Relaxed surfaces of CTe2 (Cmce)

Miller indices refer to the conventional cell with roughly a = 6.8 Å, b = 6.1 Å, c = 9.8 Å. A slab's termination, or an adsorbate's site, needn't be the most stable one. Unless it was free, the lattice is the bulk crystal's, which may come from another functional.

A (001) slab (4 C and 8 Te atoms), relaxed in r2SCAN+rVV10:
12
Lattice="4.6908 0 0 -0.4621 4.6679 0 0 0 30.3901" pbc="T T F"
Te 3.269 3.609 7.037
C 0.016 0.017 8.265
Te 0.981 1.083 9.517
Te 3.097 3.419 11.699
C 2.101 2.319 12.901
Te 1.108 1.223 14.107
Te 3.222 3.557 16.283
C 4.215 4.653 17.489
Te 0.983 1.085 18.691
Te 3.096 3.417 20.873
C 2.13 2.351 22.125
Te 1.155 1.275 23.353

A (113) slab (10 C and 20 Te atoms), relaxed in r2SCAN+rVV10:
30
Lattice="4.6908 0 0 1.3863 16.7273 0 0 0 27.6886" pbc="T T F"
Te 3.455 1.233 7.2
Te 3.603 7.761 8.435
C 2.642 9.377 8.702
C 4.379 1.031 8.854
Te 1.674 10.986 9.053
Te 4.174 14.234 9.52
Te 0.578 0.822 10.521
Te 2.995 4.038 10.519
C 5.165 13.936 11.116
C 2.061 5.551 11.2
Te 1.114 7.068 11.867
Te 3.707 10.243 12.225
Te 1.464 13.651 12.724
Te 2.639 0.019 13.659
C 1.652 1.643 13.844
C 4.691 10.007 13.844
Te 0.666 3.267 14.03
Te 3.227 6.363 14.964
Te 0.984 9.771 15.463
Te 3.577 12.946 15.821
C 2.63 14.463 16.488
C 4.216 6.078 16.573
Te 2.727 2.464 17.168
Te 1.696 15.976 17.17
Te 0.517 5.78 18.169
Te 3.017 9.028 18.636
C 3.616 2.256 18.835
C 2.048 10.637 18.986
Te 1.088 12.253 19.253
Te 4.54 2.054 20.488

A (012) slab (14 C and 28 Te atoms), relaxed in r2SCAN+rVV10 with the first 18 atoms held:
42
Lattice="6.9528 0 0 0 15.5685 0 0 0 29.162" pbc="T T F"
Te 3.476 1.061 12.573
C 3.476 2.968 12.676
Te 3.476 8.695 12.682
C 0 10.752 12.676
Te 3.476 12.808 12.67
Te 3.476 4.874 12.779
Te 0 14.082 14.423
C 0 0.419 14.526
Te 0 6.147 14.532
C 3.476 8.204 14.526
Te 0 10.26 14.521
Te 0 2.326 14.63
Te 3.476 11.533 16.274
Te 3.476 3.599 16.383
C 0 5.655 16.377
Te 3.476 7.712 16.371
C 3.476 13.44 16.377
Te 3.476 15.346 16.48
Te 0 0.249 7.144
Te 3.476 13.451 8.918
C 0 15.537 9.027
Te 0 3.493 10.583
C 0 5.389 10.704
Te 0 11.23 10.832
C 3.476 13.136 10.793
Te 0 7.294 10.89
Te 0 15.236 10.905
Te 0 1.098 18.149
Te 0 8.995 18.068
C 3.476 3.131 18.232
Te 0 5.178 18.227
C 0 10.888 18.302
Te 0 12.779 18.536
C 0 0.655 19.995
Te 3.476 6.53 19.992
Te 3.476 2.661 20.078
C 3.476 8.434 20.114
Te 3.476 10.334 20.192
Te 0 0.21 21.851
Te 0 4.218 21.943
C 0 6.131 22.008
Te 0 8.025 21.969
